Relaxed structures: amorphous Al0.7Pr0.3O1.5 on GaN

The learned potential PET-MAD made the insulator by melting and quenching. DFT then relaxed each cell, the stacks only partly.

A periodic stack with two interfaces, and hydrogen caps where the channel is cut (Al32Ga120H18N120O78Pr14), relaxed in r2SCAN:
382
Lattice="9.5674 5.5237 0 -9.5674 5.5237 0 0 0 46.9182" pbc="T T T"
Ga -4.786 2.784 0.049
Ga -0.003 5.54 0.041
Ga -3.211 5.551 0.063
Ga -1.605 8.334 0.092
Ga 4.776 2.786 0.161
Ga -1.584 2.769 0.278
N 0.013 1.844 0.619
N -7.936 4.59 0.59
N 1.578 4.566 0.576
N 4.783 4.659 0.634
N 3.167 7.367 0.588
N 3.165 1.844 0.679
N -3.182 1.854 0.674
N -4.778 4.623 0.673
N -1.614 4.615 0.658
N 7.966 4.65 0.66
N -3.18 7.379 0.728
N 0.008 7.386 0.662
Ga 1.6 4.59 2.544
Ga 3.173 7.361 2.548
Ga 0.023 1.835 2.595
Ga 3.177 1.837 2.597
Ga -4.789 4.61 2.604
Ga -1.597 4.619 2.632
Ga 4.779 4.62 2.582
Ga 7.97 4.613 2.596
Ga -3.187 7.369 2.636
Ga 0.011 7.375 2.591
Ga 6.368 7.358 2.628
Ga 1.607 10.115 2.552
N 0 0 3.237
N -4.784 2.762 3.237
N -1.595 2.762 3.237
N 1.595 2.762 3.237
N 4.784 2.762 3.237
N -6.378 5.524 3.237
N -3.189 5.524 3.237
N 0 5.524 3.237
N 3.189 5.524 3.237
N 6.378 5.524 3.237
N -1.595 8.286 3.237
N 1.595 8.286 3.237
Ga 0 0 5.194
Ga -4.784 2.762 5.194
Ga -1.595 2.762 5.194
Ga 1.595 2.762 5.194
Ga 4.784 2.762 5.194
Ga -6.378 5.524 5.194
Ga -3.189 5.524 5.194
Ga 0 5.524 5.194
Ga 3.189 5.524 5.194
Ga 6.378 5.524 5.194
Ga -1.595 8.286 5.194
Ga 1.595 8.286 5.194
N -3.189 1.841 5.835
N 0 1.841 5.835
N 3.189 1.841 5.835
N -7.973 4.603 5.835
N -4.784 4.603 5.835
N -1.595 4.603 5.835
N 1.595 4.603 5.835
N 4.784 4.603 5.835
N 7.973 4.603 5.835
N -3.189 7.365 5.835
N 0 7.365 5.835
N 3.189 7.365 5.835
Ga -3.189 1.841 7.792
Ga 0 1.841 7.792
Ga 3.189 1.841 7.792
Ga -7.973 4.603 7.792
Ga -4.784 4.603 7.792
Ga -1.595 4.603 7.792
Ga 1.595 4.603 7.792
Ga 4.784 4.603 7.792
Ga 7.973 4.603 7.792
Ga -3.189 7.365 7.792
Ga 0 7.365 7.792
Ga 3.189 7.365 7.792
N 0 0 8.432
N -4.784 2.762 8.432
N -1.595 2.762 8.432
N 1.595 2.762 8.432
N 4.784 2.762 8.432
N -6.378 5.524 8.432
N -3.189 5.524 8.432
N 0 5.524 8.432
N 3.189 5.524 8.432
N 6.378 5.524 8.432
N -1.595 8.286 8.432
N 1.595 8.286 8.432
Ga 0 0 10.389
Ga -4.784 2.762 10.389
Ga -1.595 2.762 10.389
Ga 1.595 2.762 10.389
Ga 4.784 2.762 10.389
Ga -6.378 5.524 10.389
Ga -3.189 5.524 10.389
Ga 0 5.524 10.389
Ga 3.189 5.524 10.389
Ga 6.378 5.524 10.389
Ga -1.595 8.286 10.389
Ga 1.595 8.286 10.389
N -3.189 1.841 11.029
N 0 1.841 11.029
N 3.189 1.841 11.029
N -7.973 4.603 11.029
N -4.784 4.603 11.029
N -1.595 4.603 11.029
N 1.595 4.603 11.029
N 4.784 4.603 11.029
N 7.973 4.603 11.029
N -3.189 7.365 11.029
N 0 7.365 11.029
N 3.189 7.365 11.029
H -3.189 1.841 12.049
H 0 1.841 12.049
H 3.189 1.841 12.049
H -7.973 4.603 12.049
H -1.595 4.603 12.049
H 4.784 4.603 12.049
H -3.189 7.365 12.049
H 0 7.365 12.049
H 3.189 7.365 12.049
H -3.189 1.841 16.009
H 0 1.841 16.009
H 3.189 1.841 16.009
H -7.973 4.603 16.009
H -1.595 4.603 16.009
H 4.784 4.603 16.009
H -3.189 7.365 16.009
H 0 7.365 16.009
H 3.189 7.365 16.009
N -3.189 1.841 17.029
N 0 1.841 17.029
N 3.189 1.841 17.029
N -7.973 4.603 17.029
N -4.784 4.603 17.029
N -1.595 4.603 17.029
N 1.595 4.603 17.029
N 4.784 4.603 17.029
N 7.973 4.603 17.029
N -3.189 7.365 17.029
N 0 7.365 17.029
N 3.189 7.365 17.029
Ga 0 0 17.669
Ga -4.784 2.762 17.669
Ga -1.595 2.762 17.669
Ga 1.595 2.762 17.669
Ga 4.784 2.762 17.669
Ga -6.378 5.524 17.669
Ga -3.189 5.524 17.669
Ga 0 5.524 17.669
Ga 3.189 5.524 17.669
Ga 6.378 5.524 17.669
Ga -1.595 8.286 17.669
Ga 1.595 8.286 17.669
N 0 0 19.626
N -4.784 2.762 19.626
N -1.595 2.762 19.626
N 1.595 2.762 19.626
N 4.784 2.762 19.626
N -6.378 5.524 19.626
N -3.189 5.524 19.626
N 0 5.524 19.626
N 3.189 5.524 19.626
N 6.378 5.524 19.626
N -1.595 8.286 19.626
N 1.595 8.286 19.626
Ga -3.189 1.841 20.266
Ga 0 1.841 20.266
Ga 3.189 1.841 20.266
Ga -7.973 4.603 20.266
Ga -4.784 4.603 20.266
Ga -1.595 4.603 20.266
Ga 1.595 4.603 20.266
Ga 4.784 4.603 20.266
Ga 7.973 4.603 20.266
Ga -3.189 7.365 20.266
Ga 0 7.365 20.266
Ga 3.189 7.365 20.266
N -3.189 1.841 22.223
N 0 1.841 22.223
N 3.189 1.841 22.223
N -7.973 4.603 22.223
N -4.784 4.603 22.223
N -1.595 4.603 22.223
N 1.595 4.603 22.223
N 4.784 4.603 22.223
N 7.973 4.603 22.223
N -3.189 7.365 22.223
N 0 7.365 22.223
N 3.189 7.365 22.223
Ga 0 0 22.863
Ga -4.784 2.762 22.863
Ga -1.595 2.762 22.863
Ga 1.595 2.762 22.863
Ga 4.784 2.762 22.863
Ga -6.378 5.524 22.863
Ga -3.189 5.524 22.863
Ga 0 5.524 22.863
Ga 3.189 5.524 22.863
Ga 6.378 5.524 22.863
Ga -1.595 8.286 22.863
Ga 1.595 8.286 22.863
N 0 0 24.82
N -4.784 2.762 24.82
N -1.595 2.762 24.82
N 1.595 2.762 24.82
N 4.784 2.762 24.82
N -6.378 5.524 24.82
N -3.189 5.524 24.82
N 0 5.524 24.82
N 3.189 5.524 24.82
N 6.378 5.524 24.82
N -1.595 8.286 24.82
N 1.595 8.286 24.82
Ga -0.002 1.838 25.42
Ga 6.371 7.364 25.421
Ga -7.965 4.625 25.484
Ga -4.778 4.613 25.479
Ga -1.593 4.614 25.456
Ga 1.595 4.611 25.459
Ga 4.774 4.593 25.478
Ga -0.019 7.35 25.466
Ga 3.196 7.344 25.467
Ga -6.371 7.357 25.491
Ga -3.188 7.369 25.486
Ga -1.587 10.126 25.453
N -0.02 1.824 27.331
N 6.332 7.356 27.338
N -4.763 4.617 27.406
N -1.573 4.608 27.388
N 1.608 4.608 27.366
N 4.776 4.573 27.44
N -6.372 7.331 27.447
N -0.019 7.33 27.444
N -3.171 7.376 27.425
N -1.564 10.137 27.375
N -7.954 4.614 27.539
N 3.159 7.312 27.472
Ga 1.564 8.26 27.838
Ga -1.625 2.762 27.883
Ga 1.584 2.761 27.938
Ga 6.382 5.507 27.924
Ga -4.816 2.79 28.011
Ga -0.015 0.043 28.073
Ga -3.136 5.517 28.08
Ga 0.026 5.464 28.132
Ga -4.772 8.254 28.091
Ga -1.593 8.298 28.114
Ga 3.172 5.434 28.172
Ga -6.306 5.515 28.232
O -1.799 2.601 29.732
O 1.164 2.815 29.685
O 6.532 5.628 29.788
O 4.836 8.158 29.81
O 0.171 5.356 29.922
O -3.031 5.714 29.889
O -1.381 8.676 29.859
O -0.259 0.348 29.959
O 3.089 4.923 29.951
O -5.914 5.444 30.02
O -4.777 8.07 29.968
Al 6.276 7.348 30.309
Al -0.239 2.122 30.465
Al 7.972 4.733 30.484
Al -4.519 6.376 30.604
Al 1.408 4.306 30.874
Al 4.023 3.804 31.027
O 2.605 3.239 31.83
O -0.141 3.254 31.777
Pr -1.332 5.494 31.807
O 1.795 8.38 31.852
O 6.134 7.29 31.991
Pr -5.591 3.615 32.085
O 5.19 4.252 32.229
O 7.837 4.919 32.189
O 1.211 5.471 32.282
O -4.21 6.088 32.286
Al 6.226 5.63 32.573
Al 1.99 6.914 32.833
O 3.693 7.088 33.321
O -1.485 7.273 33.33
Pr 0.342 9.638 33.417
Pr 1.261 2.911 33.73
O -0.072 0.884 33.925
O -6.861 4.418 33.934
Pr -3.919 7.869 33.899
O -0.825 4.802 34.292
O 6.214 5.93 34.283
O 0.973 7.34 34.327
O 3.279 2.313 34.675
Al 7.979 6.096 34.834
Al -0.667 6.548 34.785
Al 4.651 6.766 34.892
O -4.649 3.059 35.323
Al -6.14 4.016 35.442
O -1.238 9.95 35.384
O 3.146 5.877 35.507
Al -1.063 3.695 35.637
O -4.455 6.204 35.569
O -1.828 2.096 35.663
Al 1.824 6.93 35.84
O -1.919 7.189 35.969
O 0.571 3.267 36.102
Al -6.024 6.862 36.082
O 5.739 3.436 36.227
O -2.456 4.311 36.5
O 0.364 6.186 36.463
Al -3.291 2.574 36.61
Al -3.077 5.94 36.571
O 2.407 8.418 36.552
Al -2.106 8.944 36.563
O -6.583 5.279 36.654
O 5.38 6.561 36.653
Pr 4.209 4.724 37.26
O 3.021 2.354 37.501
Al 1.352 3.036 37.614
Al -6.959 4.057 37.931
Al 0.338 5.845 38.188
O -3.413 6.131 38.242
O -1.644 9.342 38.248
O 1.756 4.708 38.279
O -2.794 2.425 38.377
O -5.506 3.801 38.822
O 0.302 2.453 38.912
O 1.211 9.997 38.862
O -0.908 4.838 39.028
O 0.33 7.283 39.103
Al -0.175 8.928 39.218
Al -1.414 3.046 39.388
O 4.885 4.027 39.447
Al -4.163 2.947 39.481
Pr -4.99 7.346 39.501
Al -2.441 5.575 39.596
Pr 6.776 5.147 40.148
O 4.893 6.954 40.241
O -2.987 4.048 40.276
O -2.824 6.985 40.543
Pr 1.806 4.008 40.573
Pr 0.811 0.59 40.661
O 2.655 1.961 40.697
O -1.383 1.928 40.799
O -0.625 9.719 40.775
Al 3.885 6.67 41.643
O 3.267 5.026 42.01
O 2.441 7.538 42.137
Al -2.8 7.635 42.124
O 6.713 3.912 42.242
O 0.17 4.062 42.168
Al -0.981 2.7 42.444
O -0.033 1.274 42.818
O -7.847 5.11 42.934
O -1.301 7.118 42.935
O -4.314 7.186 42.89
O 5.031 6.83 42.95
Pr -0.536 9.539 43.347
Pr 1.321 5.872 43.514
O -2.157 2.815 43.7
Pr 4.833 4.405 43.72
Pr 3.234 9.064 43.691
Al 1.145 0.923 44.072
Al 6.097 7.382 44.218
Al -4.692 6.673 44.499
Al -1.66 6.658 44.586
O 1.511 8.151 44.903
O 1.613 2.345 44.972
O 3.029 5.389 44.997
O -6.005 5.622 45.049
O 6.347 5.797 45.053
O -3.18 5.907 45.126
O 0.127 10.941 45.116
O -4.577 2.855 45.174
O -0.341 5.673 45.163
O -1.63 8.316 45.189
O -4.823 8.226 45.278
Ga 1.625 2.723 46.744
Ga 3.165 5.523 46.814
Ga 1.562 8.271 46.77
Ga -6.349 5.557 46.894
Ga 6.389 5.551 46.882
Ga 0.011 11.031 46.912

A periodic stack with two interfaces, and hydrogen caps where the channel is cut (Al32Ga120H18N120O78Pr14), relaxed in r2SCAN:
382
Lattice="9.5674 5.5237 0 -9.5674 5.5237 0 0 0 46.2597" pbc="T T T"
Ga -1.57 2.779 -0.004
Ga -6.365 5.54 0.042
Ga -3.183 5.515 0.04
Ga 4.788 8.256 0.049
Ga -9.563 5.524 0.106
Ga 3.19 5.514 0.059
Ga 1.604 8.311 0.146
N -3.163 1.834 0.644
N 0.021 1.865 0.608
N 3.19 1.853 0.627
N -4.792 4.58 0.643
N -1.559 4.623 0.643
N 1.609 4.578 0.624
N 4.795 4.578 0.584
N 7.963 4.598 0.642
N -3.171 7.363 0.61
N -0.01 7.383 0.627
N -7.945 4.618 0.71
N 3.202 7.363 0.693
Ga -3.18 1.836 2.589
Ga 0.007 1.854 2.575
Ga 3.187 1.852 2.57
Ga -7.966 4.608 2.635
Ga -4.787 4.601 2.6
Ga -1.586 4.608 2.587
Ga 1.593 4.593 2.576
Ga 4.789 4.593 2.562
Ga -3.187 7.371 2.563
Ga -0.014 7.365 2.582
Ga 3.194 7.365 2.629
Ga -1.603 10.12 2.585
N 0 0 3.237
N -4.784 2.762 3.237
N -1.595 2.762 3.237
N 1.595 2.762 3.237
N 4.784 2.762 3.237
N -6.378 5.524 3.237
N -3.189 5.524 3.237
N 0 5.524 3.237
N 3.189 5.524 3.237
N 6.378 5.524 3.237
N -1.595 8.286 3.237
N 1.595 8.286 3.237
Ga 0 0 5.194
Ga -4.784 2.762 5.194
Ga -1.595 2.762 5.194
Ga 1.595 2.762 5.194
Ga 4.784 2.762 5.194
Ga -6.378 5.524 5.194
Ga -3.189 5.524 5.194
Ga 0 5.524 5.194
Ga 3.189 5.524 5.194
Ga 6.378 5.524 5.194
Ga -1.595 8.286 5.194
Ga 1.595 8.286 5.194
N -3.189 1.841 5.835
N 0 1.841 5.835
N 3.189 1.841 5.835
N -7.973 4.603 5.835
N -4.784 4.603 5.835
N -1.595 4.603 5.835
N 1.595 4.603 5.835
N 4.784 4.603 5.835
N 7.973 4.603 5.835
N -3.189 7.365 5.835
N 0 7.365 5.835
N 3.189 7.365 5.835
Ga -3.189 1.841 7.792
Ga 0 1.841 7.792
Ga 3.189 1.841 7.792
Ga -7.973 4.603 7.792
Ga -4.784 4.603 7.792
Ga -1.595 4.603 7.792
Ga 1.595 4.603 7.792
Ga 4.784 4.603 7.792
Ga 7.973 4.603 7.792
Ga -3.189 7.365 7.792
Ga 0 7.365 7.792
Ga 3.189 7.365 7.792
N 0 0 8.432
N -4.784 2.762 8.432
N -1.595 2.762 8.432
N 1.595 2.762 8.432
N 4.784 2.762 8.432
N -6.378 5.524 8.432
N -3.189 5.524 8.432
N 0 5.524 8.432
N 3.189 5.524 8.432
N 6.378 5.524 8.432
N -1.595 8.286 8.432
N 1.595 8.286 8.432
Ga 0 0 10.389
Ga -4.784 2.762 10.389
Ga -1.595 2.762 10.389
Ga 1.595 2.762 10.389
Ga 4.784 2.762 10.389
Ga -6.378 5.524 10.389
Ga -3.189 5.524 10.389
Ga 0 5.524 10.389
Ga 3.189 5.524 10.389
Ga 6.378 5.524 10.389
Ga -1.595 8.286 10.389
Ga 1.595 8.286 10.389
N -3.189 1.841 11.029
N 0 1.841 11.029
N 3.189 1.841 11.029
N -7.973 4.603 11.029
N -4.784 4.603 11.029
N -1.595 4.603 11.029
N 1.595 4.603 11.029
N 4.784 4.603 11.029
N 7.973 4.603 11.029
N -3.189 7.365 11.029
N 0 7.365 11.029
N 3.189 7.365 11.029
H -3.189 1.841 12.049
H 0 1.841 12.049
H 3.189 1.841 12.049
H -7.973 4.603 12.049
H -1.595 4.603 12.049
H 4.784 4.603 12.049
H -3.189 7.365 12.049
H 0 7.365 12.049
H 3.189 7.365 12.049
H -3.189 1.841 16.009
H 0 1.841 16.009
H 3.189 1.841 16.009
H -7.973 4.603 16.009
H -1.595 4.603 16.009
H 4.784 4.603 16.009
H -3.189 7.365 16.009
H 0 7.365 16.009
H 3.189 7.365 16.009
N -3.189 1.841 17.029
N 0 1.841 17.029
N 3.189 1.841 17.029
N -7.973 4.603 17.029
N -4.784 4.603 17.029
N -1.595 4.603 17.029
N 1.595 4.603 17.029
N 4.784 4.603 17.029
N 7.973 4.603 17.029
N -3.189 7.365 17.029
N 0 7.365 17.029
N 3.189 7.365 17.029
Ga 0 0 17.669
Ga -4.784 2.762 17.669
Ga -1.595 2.762 17.669
Ga 1.595 2.762 17.669
Ga 4.784 2.762 17.669
Ga -6.378 5.524 17.669
Ga -3.189 5.524 17.669
Ga 0 5.524 17.669
Ga 3.189 5.524 17.669
Ga 6.378 5.524 17.669
Ga -1.595 8.286 17.669
Ga 1.595 8.286 17.669
N 0 0 19.626
N -4.784 2.762 19.626
N -1.595 2.762 19.626
N 1.595 2.762 19.626
N 4.784 2.762 19.626
N -6.378 5.524 19.626
N -3.189 5.524 19.626
N 0 5.524 19.626
N 3.189 5.524 19.626
N 6.378 5.524 19.626
N -1.595 8.286 19.626
N 1.595 8.286 19.626
Ga -3.189 1.841 20.266
Ga 0 1.841 20.266
Ga 3.189 1.841 20.266
Ga -7.973 4.603 20.266
Ga -4.784 4.603 20.266
Ga -1.595 4.603 20.266
Ga 1.595 4.603 20.266
Ga 4.784 4.603 20.266
Ga 7.973 4.603 20.266
Ga -3.189 7.365 20.266
Ga 0 7.365 20.266
Ga 3.189 7.365 20.266
N -3.189 1.841 22.223
N 0 1.841 22.223
N 3.189 1.841 22.223
N -7.973 4.603 22.223
N -4.784 4.603 22.223
N -1.595 4.603 22.223
N 1.595 4.603 22.223
N 4.784 4.603 22.223
N 7.973 4.603 22.223
N -3.189 7.365 22.223
N 0 7.365 22.223
N 3.189 7.365 22.223
Ga 0 0 22.863
Ga -4.784 2.762 22.863
Ga -1.595 2.762 22.863
Ga 1.595 2.762 22.863
Ga 4.784 2.762 22.863
Ga -6.378 5.524 22.863
Ga -3.189 5.524 22.863
Ga 0 5.524 22.863
Ga 3.189 5.524 22.863
Ga 6.378 5.524 22.863
Ga -1.595 8.286 22.863
Ga 1.595 8.286 22.863
N 0 0 24.82
N -4.784 2.762 24.82
N -1.595 2.762 24.82
N 1.595 2.762 24.82
N 4.784 2.762 24.82
N -6.378 5.524 24.82
N -3.189 5.524 24.82
N 0 5.524 24.82
N 3.189 5.524 24.82
N 6.378 5.524 24.82
N -1.595 8.286 24.82
N 1.595 8.286 24.82
Ga -4.789 4.6 25.433
Ga -1.591 4.598 25.42
Ga -3.202 7.372 25.43
Ga 0.005 7.361 25.436
Ga 0.012 1.847 25.502
Ga 3.182 1.846 25.509
Ga 1.603 4.606 25.508
Ga 4.778 4.603 25.497
Ga 7.978 4.622 25.452
Ga 3.189 7.357 25.506
Ga 6.372 7.365 25.478
Ga 1.589 10.122 25.454
N -4.793 4.62 27.348
N -1.601 4.586 27.333
N 4.774 4.594 27.45
N 7.994 4.653 27.401
N -3.214 7.395 27.363
N -0.014 7.357 27.379
N 6.348 7.364 27.442
N 1.573 10.099 27.388
N 3.152 1.842 27.512
N 0.025 1.862 27.478
N 1.599 4.64 27.479
N 3.179 7.36 27.493
Ga -3.182 5.543 27.897
Ga -1.608 8.312 27.889
Ga -1.612 2.768 28.023
Ga -6.396 5.482 28.016
Ga -0.05 5.508 28.01
Ga 1.564 8.266 28.042
Ga -4.803 2.815 28.085
Ga -9.536 5.534 28.095
Ga 6.377 5.526 28.056
Ga -4.806 8.269 28.118
Ga 1.587 2.828 28.224
Ga 3.212 5.522 28.224
O -3.197 5.393 29.711
O -6.386 4.965 29.797
O -0.495 5.723 29.814
O -1.629 8.383 29.761
O -1.599 2.913 29.85
O -4.756 3.025 29.912
O 6.483 5.334 29.921
O -9.167 5.556 29.932
O 1.144 8.329 29.928
O -4.554 8.298 29.953
O 1.575 3.142 30.072
O 3.348 5.449 30.057
Al -3.065 9.168 30.428
Al -0.329 7.387 30.455
Al -1.856 4.522 30.62
Al -4.622 4.755 30.614
Al 1.66 9.968 30.563
Al 2.465 4.33 31.096
Pr -0.078 1.876 31.404
Pr 5.508 6.982 31.401
O -5.117 6.057 31.712
O -3.297 4.109 31.79
Al -4.874 7.802 31.867
O -0.772 4.18 32.077
O -0.712 7.122 32.105
O -3.332 8.795 32.076
O 3.292 3.293 32.304
O 1.618 5.37 32.32
O 1.799 10.003 32.3
O -2.188 1.896 32.674
Al -0.109 5.685 32.891
O -0.201 0.509 33.265
Al -2.266 3.663 33.279
O 4.111 6.751 33.302
Al 0.657 10.129 33.663
Al 2.595 5.962 33.754
O -4.718 7.449 33.767
Pr -5.794 5.268 33.852
Pr -2.361 7.7 33.892
O -1.643 5.421 34.042
Al 3.426 2.882 34.328
O -4.022 3.436 34.295
O -0.475 8.922 34.27
Al -1.408 1.184 34.411
O 1.023 6.587 34.406
O 2.342 1.51 34.63
O 2.69 4.497 34.74
O -1.318 2.976 34.775
Al 5.132 7.23 34.829
O 6.534 6.157 34.96
O 1.823 9.567 34.991
Al 0.755 8.128 35.258
Pr 0.471 4.212 35.809
O -0.527 0.438 35.886
O 3.796 6.638 35.86
O 4.243 3.247 36.014
Pr -3.071 4.471 36.214
O -5.133 5.78 36.274
O -2.818 7.269 36.331
Al 3.669 4.915 36.502
Pr -7.869 5.97 36.743
Al -4.565 7.4 36.791
O 0.086 7.752 36.858
O -3.646 2.445 36.952
O 0.941 2.625 37.223
O -1.085 5.229 37.178
Pr 7.278 5.959 37.316
Al -1.431 6.917 37.384
O 2.154 5.221 37.467
O 4.927 5.196 37.859
Pr 4.023 7.559 38.127
O 2.217 9.163 38.197
Al 0.657 8.471 38.425
O -4.8 7.66 38.531
O -0.717 9.469 38.769
Al 0.551 2.396 38.913
O -1.1 1.738 38.958
O -2.103 7.236 38.984
O 1.586 0.993 39.1
Al 1.517 5.372 39.092
O 0.626 6.939 39.491
Al -3.721 6.808 39.615
O 0.921 3.893 39.849
O -3.623 2.151 39.857
O 3.025 5.995 39.887
Pr 4.659 4.258 39.988
O -4.27 5.199 39.995
Al -1.852 8.846 39.983
Al -2.132 1.304 40.308
O 6.951 5.022 40.262
Pr -6.875 5.392 40.644
Al -4.091 3.592 40.753
O -3.476 8.062 40.866
O 3.74 8.656 40.917
Al 0.068 6.972 41.233
Al 3.259 7.02 41.306
O -0.933 8.408 41.443
O -1.226 1.529 41.787
O -0.907 5.701 41.893
O -6.216 7.129 41.964
O 4.521 6.115 42.093
O 1.665 6.902 42.129
O -3.102 3.806 42.152
O 1.172 10.201 42.228
Pr -0.249 3.57 42.602
Pr 8.308 4.905 42.825
Pr -2.812 6.954 42.939
Al -6.401 7.297 43.668
Al -3.233 3.603 43.84
Al 4.835 6.347 43.774
Al 1.672 6.688 43.889
Al 1.616 10.074 43.877
O 1.728 2.69 44.258
O -1.73 8.376 44.317
O -1.666 2.99 44.416
O 6.278 5.545 44.355
O -6.615 5.591 44.425
O 0.386 5.645 44.421
O -4.87 7.878 44.358
O 5.017 8.063 44.405
O -3.297 5.238 44.484
O 3.217 5.945 44.472
O 1.724 8.377 44.511
O 0.159 10.796 44.576
Ga 1.611 2.76 46.125
Ga -1.593 8.306 46.144
Ga 0.029 5.534 46.226
Ga 6.404 5.511 46.212
Ga -4.766 8.245 46.157
